Relaxed structures: P-31c Ti3O(10-11) on Fm-3m Cu(110)

1 cell of Ti3O(10-11) on 6 of Cu(110), with [1-210] along [1-10]; the film is strained by +2.5% and −1.5% in the plane and −0.2% along its normal. The learned potential PET-MAD placed the film on the substrate, for up to three pairs of terminations. DFT then relaxed up to 6 Å on each side of the interface, with the rest of the substrate held and the rest of the film rigid, and the same atoms of each slab alone.

The interface (60 Cu, 12 O and 36 Ti atoms), relaxed in r2SCAN+rVV10:
108
Lattice="-5.0479 0 0 -2.5239 -10.7081 0 0 0 38.4" pbc="T T F"
Cu -6.306 -8.925 7.43
Cu -3.782 -8.925 7.43
Cu -6.306 -5.356 7.43
Cu -3.782 -5.356 7.43
Cu -3.782 -1.787 7.43
Cu -1.258 -1.787 7.43
Cu -5.044 -7.141 8.565
Cu -2.52 -7.141 8.565
Cu -5.044 -3.571 8.565
Cu -2.52 -3.571 8.565
Cu -5.044 -0.002 8.565
Cu -2.52 -0.002 8.565
Cu -6.305 -8.923 9.862
Cu -3.781 -8.923 9.862
Cu -6.305 -5.354 9.862
Cu -3.781 -5.354 9.862
Cu -3.781 -1.784 9.862
Cu -1.257 -1.784 9.862
Cu -5.046 -7.139 11.097
Cu -2.523 -7.139 11.097
Cu -5.046 -3.57 11.097
Cu -2.523 -3.57 11.097
Cu -5.046 0 11.097
Cu -2.523 0 11.097
Cu -6.31 -8.924 12.336
Cu -3.786 -8.924 12.336
Cu -3.786 -5.354 12.336
Cu -1.262 -5.354 12.336
Cu -3.786 -1.785 12.336
Cu -1.262 -1.785 12.336
Cu -5.045 -10.703 13.618
Cu -2.528 -10.7 13.588
Cu -2.525 -7.15 13.592
Cu -5.046 -7.149 13.593
Cu -5.055 -3.566 13.589
Cu -2.515 -3.567 13.593
Cu -3.787 -8.923 14.849
Cu -6.303 -5.386 14.849
Cu -3.784 -5.374 14.844
Cu -3.788 -1.772 14.812
Cu -6.3 -8.926 14.88
Cu -1.271 -1.752 14.904
Cu -2.533 -10.663 16.087
Cu -5.011 -7.162 16.119
Cu -2.483 -7.166 16.093
Cu -5.083 -3.604 16.055
Cu -2.519 -3.592 16.059
Cu -5.07 -10.652 16.215
Cu -3.84 -1.823 17.193
Cu -3.734 -5.439 17.331
Cu -3.723 -8.9 17.375
Cu -6.279 -5.444 17.405
Cu -6.206 -8.799 17.526
Cu -1.304 -1.651 17.505
Cu -7.299 -10.62 18.519
Cu -4.893 -3.708 18.45
Cu -2.466 -3.624 18.483
Cu -2.638 -7.141 18.685
Cu -5.027 -7.043 18.832
Cu -3.301 -1.599 19.422
Ti -4.484 -10.116 19.541
Ti -0.962 -2.241 20.095
Ti -1.718 -5.271 20.218
Ti -6.442 -8.125 20.634
O -5.272 -4.107 20.856
Ti -4.568 -0.16 21.036
Ti -4.323 -5.968 21.238
Ti -3.592 -3.117 21.332
O -5.39 -9.758 21.381
Ti -3.759 -8.684 22.025
O -2.732 -4.844 22.027
Ti -2.037 -0.877 22.176
Ti -1.105 -3.658 22.637
O -2.917 -10.476 22.823
Ti -1.926 -6.593 22.853
Ti -6.279 -9.319 23.27
Ti -4.555 -1.595 23.541
Ti -3.641 -4.338 23.925
Ti -4.505 -7.286 24.229
Ti -3.714 -10 24.652
O -2.841 -6.126 24.728
Ti -1.999 -2.278 24.894
Ti -1.196 -4.972 25.314
O -0.331 -1.097 25.423
Ti -1.999 -7.933 25.528
Ti -6.239 -10.641 25.981
O -5.393 -6.769 26.079
Ti -4.525 -2.905 26.177
Ti -3.732 -5.601 26.587
O -2.857 -1.744 26.724
Ti -4.567 -8.572 26.882
Ti -1.21 -0.567 27.258
Ti -2.029 -3.541 27.546
Ti -6.242 -6.271 27.954
Ti -7.068 -9.255 28.217
Ti -3.7 -1.284 28.574
O -5.401 -8.075 28.717
Ti -4.508 -4.267 28.927
Ti -3.709 -6.971 29.276
O -2.86 -3.067 29.403
Ti -4.561 -9.834 29.517
Ti -1.214 -1.848 29.933
O -2.931 -8.811 30.166
Ti -1.887 -4.773 30.157
Ti -6.4 -7.664 30.404
Ti -7.042 -10.525 30.75
O -5.459 -3.611 30.703
Ti -3.885 -2.607 31.054

The strained slab of P-31c Ti3O(10-11) alone (12 O and 36 Ti atoms), relaxed in r2SCAN+rVV10:
48
Lattice="-5.0479 0 0 -2.5239 -10.7081 0 0 0 25.6" pbc="T T F"
Ti -4.336 -10.156 7.129
Ti -1.242 -2.333 7.497
Ti -1.938 -5.268 7.778
Ti -6.39 -8.16 8.048
O -5.402 -4.096 8.038
Ti -4.545 -0.312 8.329
Ti -3.719 -3.092 8.669
O -5.394 -9.825 8.808
Ti -4.55 -5.902 8.856
Ti -3.719 -8.704 9.402
O -2.872 -4.839 9.506
Ti -2.038 -0.91 9.611
Ti -1.227 -3.653 9.989
O -2.878 -10.511 10.189
Ti -1.993 -6.613 10.253
Ti -6.256 -9.346 10.657
Ti -4.571 -1.621 10.93
Ti -3.702 -4.34 11.329
Ti -4.51 -7.316 11.638
Ti -3.697 -10.014 12.033
O -2.855 -6.133 12.138
Ti -2.008 -2.291 12.297
Ti -1.207 -4.983 12.711
O -0.343 -1.109 12.819
Ti -2.011 -7.944 12.925
Ti -6.25 -10.652 13.378
O -5.404 -6.78 13.476
Ti -4.536 -2.916 13.574
Ti -3.744 -5.612 13.984
O -2.869 -1.755 14.12
Ti -4.579 -8.582 14.279
Ti -1.222 -0.578 14.655
Ti -2.041 -3.552 14.943
Ti -6.254 -6.282 15.35
Ti -7.08 -9.266 15.613
Ti -3.711 -1.295 15.97
O -5.413 -8.086 16.114
Ti -4.519 -4.278 16.323
Ti -3.72 -6.982 16.673
O -2.872 -3.078 16.799
Ti -4.572 -9.845 16.914
Ti -1.225 -1.859 17.33
O -2.942 -8.822 17.562
Ti -1.898 -4.784 17.553
Ti -6.411 -7.675 17.801
Ti -7.053 -10.536 18.146
O -5.471 -3.622 18.1
Ti -3.896 -2.619 18.451

The interface (60 Cu, 12 O and 36 Ti atoms), relaxed in r2SCAN+rVV10:
108
Lattice="-5.0479 0 0 -2.5239 -10.7081 0 0 0 38.4" pbc="T T F"
Cu -6.306 -8.925 7.372
Cu -3.782 -8.925 7.372
Cu -6.306 -5.356 7.372
Cu -3.782 -5.356 7.372
Cu -3.782 -1.787 7.372
Cu -1.258 -1.787 7.372
Cu -5.044 -7.141 8.507
Cu -2.52 -7.141 8.507
Cu -5.044 -3.571 8.507
Cu -2.52 -3.571 8.507
Cu -5.044 -0.002 8.507
Cu -2.52 -0.002 8.507
Cu -6.305 -8.923 9.805
Cu -3.781 -8.923 9.805
Cu -6.305 -5.354 9.805
Cu -3.781 -5.354 9.805
Cu -3.781 -1.784 9.805
Cu -1.257 -1.784 9.805
Cu -5.046 -7.139 11.04
Cu -2.523 -7.139 11.04
Cu -5.046 -3.57 11.04
Cu -2.523 -3.57 11.04
Cu -5.046 0 11.04
Cu -2.523 0 11.04
Cu -6.31 -8.924 12.278
Cu -3.786 -8.924 12.278
Cu -3.786 -5.354 12.278
Cu -1.262 -5.354 12.278
Cu -3.786 -1.785 12.278
Cu -1.262 -1.785 12.278
Cu -7.56 -10.702 13.535
Cu -5.054 -10.702 13.528
Cu -5.052 -7.126 13.531
Cu -5.047 -3.58 13.535
Cu -2.521 -3.582 13.537
Cu -2.521 -7.128 13.566
Cu -6.321 -8.886 14.848
Cu -3.786 -8.905 14.752
Cu -3.773 -5.354 14.833
Cu -1.263 -5.349 14.796
Cu -3.773 -1.812 14.786
Cu -1.256 -1.8 14.779
Cu -5.058 -7.097 16.022
Cu -4.998 -3.588 16.035
Cu -5.035 -0.021 16.002
Cu -2.553 -0.02 15.988
Cu -2.484 -3.587 16.067
Cu -2.544 -7.074 16.178
Cu -3.822 -8.977 17.134
Cu -6.227 -5.317 17.323
Cu -3.751 -1.837 17.328
Cu -1.226 -1.842 17.25
Cu -6.36 -8.806 17.461
Cu -3.666 -5.216 17.505
Cu -4.755 -7.112 18.401
Cu -5.01 -0.066 18.45
Cu -2.389 -0.119 18.401
Cu -5.13 -3.48 18.581
Cu -2.494 -3.425 18.795
Cu -3.344 -8.755 19.402
Ti -1.986 -6.536 19.51
Ti -6.043 -9.383 20.067
Ti -4.256 -1.698 20.221
O -5.494 -5.737 20.436
Ti -3.891 -4.553 20.605
O -2.766 -0.529 20.85
Ti -4.595 -7.364 21.049
Ti -3.612 -10.244 21.338
Ti -1.835 -2.384 21.276
O -2.883 -6.212 21.405
Ti -1.28 -4.995 22.007
O -5.263 -1.27 22.034
Ti -2.088 -8.038 22.215
Ti -3.638 -0.071 22.634
Ti -4.453 -3.034 22.86
Ti -3.7 -5.774 23.327
Ti -4.5 -8.764 23.583
Ti -1.119 -0.776 23.948
O -2.844 -7.573 24.109
Ti -1.975 -3.689 24.267
Ti -6.224 -6.429 24.654
O -5.344 -2.545 24.741
Ti -7.035 -9.371 24.854
Ti -3.705 -1.381 25.332
O -5.373 -8.222 25.441
Ti -4.508 -4.346 25.544
Ti -3.71 -7.046 25.935
O -2.856 -3.191 26.091
Ti -4.543 -10.026 26.218
Ti -1.203 -2.032 26.601
Ti -2.027 -4.99 26.905
Ti -6.212 -7.714 27.3
Ti -7.051 -10.69 27.588
Ti -3.72 -2.716 27.97
O -5.39 -9.516 28.066
Ti -4.526 -5.685 28.223
Ti -3.698 -8.433 28.622
O -2.863 -4.503 28.738
Ti -2.013 -0.627 28.825
Ti -1.174 -3.375 29.334
O -2.881 -10.236 29.488
Ti -2.013 -6.258 29.532
Ti -6.247 -9.027 29.902
O -5.426 -5.24 30.17
Ti -4.4 -1.225 30.168
Ti -3.844 -4.097 30.429
Ti -4.497 -6.98 30.735
Ti -4.014 -9.844 31.105

The strained slab of P-31c Ti3O(10-11) alone (12 O and 36 Ti atoms), relaxed in r2SCAN+rVV10:
48
Lattice="-5.0479 0 0 -2.5239 -10.7081 0 0 0 25.6" pbc="T T F"
Ti -1.919 -6.638 7.07
Ti -6.287 -9.443 7.438
O -5.365 -5.733 7.528
Ti -4.446 -1.664 7.756
Ti -3.8 -4.599 7.946
O -2.866 -0.478 7.997
Ti -4.512 -7.431 8.208
Ti -3.704 -10.186 8.625
O -2.866 -6.253 8.815
Ti -2.033 -2.266 8.842
Ti -1.233 -5.009 9.247
O -0.339 -1.234 9.482
Ti -2.027 -8.013 9.598
Ti -3.74 -0.049 9.947
Ti -4.497 -3.031 10.194
Ti -3.71 -5.766 10.641
Ti -4.514 -8.747 10.92
Ti -1.16 -0.744 11.309
O -2.856 -7.557 11.454
Ti -1.966 -3.716 11.604
Ti -6.233 -6.412 12.02
O -5.353 -2.533 12.09
Ti -7.042 -9.359 12.207
Ti -3.71 -1.368 12.68
O -5.378 -8.209 12.788
Ti -4.513 -4.333 12.891
Ti -3.715 -7.033 13.282
O -2.861 -3.178 13.439
Ti -4.548 -10.012 13.565
Ti -1.208 -2.018 13.948
Ti -2.032 -4.977 14.252
Ti -6.217 -7.7 14.647
Ti -7.057 -10.676 14.935
Ti -3.725 -2.703 15.317
O -5.395 -9.503 15.413
Ti -4.531 -5.672 15.57
Ti -3.703 -8.42 15.969
O -2.868 -4.489 16.085
Ti -2.019 -0.614 16.172
Ti -1.179 -3.361 16.68
O -2.886 -10.223 16.835
Ti -2.018 -6.245 16.879
Ti -6.252 -9.013 17.249
O -5.431 -5.227 17.517
Ti -4.406 -1.211 17.515
Ti -3.849 -4.084 17.776
Ti -4.502 -6.967 18.082
Ti -4.02 -9.831 18.452

The interface (60 Cu, 12 O and 36 Ti atoms), relaxed in r2SCAN+rVV10:
108
Lattice="-5.0479 0 0 -2.5239 -10.7081 0 0 0 38.4" pbc="T T F"
Cu -6.306 -8.925 7.399
Cu -3.782 -8.925 7.399
Cu -6.306 -5.356 7.399
Cu -3.782 -5.356 7.399
Cu -3.782 -1.787 7.399
Cu -1.258 -1.787 7.399
Cu -5.044 -7.141 8.534
Cu -2.52 -7.141 8.534
Cu -5.044 -3.571 8.534
Cu -2.52 -3.571 8.534
Cu -5.044 -0.002 8.534
Cu -2.52 -0.002 8.534
Cu -6.305 -8.923 9.831
Cu -3.781 -8.923 9.831
Cu -6.305 -5.354 9.831
Cu -3.781 -5.354 9.831
Cu -3.781 -1.784 9.831
Cu -1.257 -1.784 9.831
Cu -5.046 -7.139 11.066
Cu -2.523 -7.139 11.066
Cu -5.046 -3.57 11.066
Cu -2.523 -3.57 11.066
Cu -5.046 0 11.066
Cu -2.523 0 11.066
Cu -6.31 -8.924 12.305
Cu -3.786 -8.924 12.305
Cu -3.786 -5.354 12.305
Cu -1.262 -5.354 12.305
Cu -3.786 -1.785 12.305
Cu -1.262 -1.785 12.305
Cu -5.047 -0.017 13.546
Cu -5.056 -7.116 13.563
Cu -2.52 -7.12 13.569
Cu -5.054 -3.58 13.57
Cu -2.526 -3.578 13.578
Cu -2.527 -0.022 13.562
Cu -6.304 -8.931 14.83
Cu -3.796 -8.921 14.756
Cu -3.797 -5.323 14.827
Cu -3.787 -1.827 14.825
Cu -1.257 -1.833 14.84
Cu -1.279 -5.316 14.893
Cu -5.08 -7.104 16.04
Cu -2.526 -7.107 16.036
Cu -2.486 -0.084 16.04
Cu -5.043 -0.022 15.997
Cu -5.081 -3.576 16.124
Cu -2.529 -3.547 16.172
Cu -3.77 -8.967 17.164
Cu -6.139 -9.136 17.32
Cu -3.795 -5.321 17.325
Cu -3.862 -1.716 17.323
Cu -1.294 -1.71 17.459
Cu -1.351 -5.301 17.792
Cu -2.354 -7.481 18.354
Cu -4.991 -7.218 18.427
Cu -2.602 -10.537 18.476
Cu -5.01 -3.516 18.596
Cu -2.623 -3.269 18.753
Cu -2.896 -0.503 19.193
Ti -3.412 -5.861 19.829
Ti -4.053 -9.003 19.943
Ti -0.75 -1.286 20.288
O -2.511 -7.834 20.538
Ti -1.455 -4.108 20.709
Ti -5.856 -6.773 20.934
Ti -6.65 -9.714 21.023
O -4.97 -2.847 21.276
Ti -3.269 -1.761 21.623
O -5.016 -8.566 21.729
Ti -4.14 -4.628 21.951
Ti -3.36 -7.372 22.306
Ti -4.125 -10.355 22.529
O -2.464 -3.522 22.468
Ti -0.811 -2.333 23.002
Ti -1.621 -5.356 23.254
Ti -5.828 -8.074 23.616
Ti -4.108 -0.348 23.922
Ti -3.282 -3.039 24.348
O -4.984 -9.87 24.405
Ti -4.119 -6.029 24.612
Ti -3.329 -8.731 25.012
O -2.46 -4.842 25.118
Ti -1.605 -0.968 25.226
Ti -5.844 -3.677 25.679
O -7.512 -10.518 25.787
Ti -1.599 -6.642 25.89
Ti -5.85 -9.352 26.285
O -4.985 -5.48 26.427
Ti -4.172 -1.608 26.591
Ti -3.337 -4.311 26.966
Ti -4.173 -7.289 27.232
Ti -3.336 -10.028 27.631
Ti -1.628 -2.282 27.933
Ti -5.835 -5.016 28.292
Ti -6.676 -7.979 28.539
O -5.038 -1.116 28.464
Ti -3.38 -0.042 29.034
O -5.001 -6.804 29.061
Ti -4.17 -2.901 29.225
Ti -3.307 -5.665 29.637
Ti -4.172 -8.574 29.838
O -2.515 -1.856 29.834
Ti -0.96 -0.601 30.189
O -2.542 -7.529 30.476
Ti -1.612 -3.557 30.464
Ti -5.991 -6.392 30.743
Ti -6.641 -9.197 31.078

The strained slab of P-31c Ti3O(10-11) alone (12 O and 36 Ti atoms), relaxed in r2SCAN+rVV10:
48
Lattice="-5.0479 0 0 -2.5239 -10.7081 0 0 0 25.6" pbc="T T F"
Ti -3.439 -6.171 7.131
Ti -4.089 -9.025 7.444
O -2.495 -7.877 7.762
Ti -0.844 -1.111 7.772
Ti -1.511 -4.16 8.025
Ti -5.846 -6.835 8.333
O -5.002 -2.81 8.392
Ti -6.698 -9.688 8.533
Ti -3.31 -1.764 8.982
O -5.023 -8.597 9.181
Ti -4.132 -4.652 9.184
Ti -3.365 -7.402 9.664
O -2.482 -3.559 9.761
Ti -4.168 -10.366 9.94
Ti -0.831 -2.397 10.29
Ti -1.611 -5.353 10.599
Ti -5.855 -8.094 11.001
Ti -4.15 -0.386 11.271
Ti -3.315 -3.08 11.658
O -5.021 -9.903 11.797
Ti -4.142 -6.043 11.945
Ti -3.354 -8.758 12.379
O -2.487 -4.869 12.459
Ti -1.634 -1.001 12.574
Ti -5.873 -3.71 13.026
O -2.494 -10.551 13.135
Ti -1.629 -6.675 13.238
Ti -5.88 -9.386 13.633
O -5.014 -5.513 13.774
Ti -4.202 -1.641 13.939
Ti -3.366 -4.344 14.313
Ti -4.203 -7.322 14.58
Ti -3.366 -10.061 14.979
Ti -1.658 -2.315 15.28
Ti -5.865 -5.049 15.639
O -5.067 -1.149 15.812
Ti -6.705 -8.012 15.887
O -5.03 -6.837 16.408
Ti -3.409 -0.075 16.381
Ti -4.199 -2.934 16.572
Ti -3.337 -5.698 16.985
Ti -4.201 -8.607 17.186
O -2.544 -1.889 17.181
Ti -0.99 -0.634 17.536
O -2.571 -7.562 17.824
Ti -1.642 -3.59 17.811
Ti -6.02 -6.425 18.091
Ti -6.67 -9.23 18.425
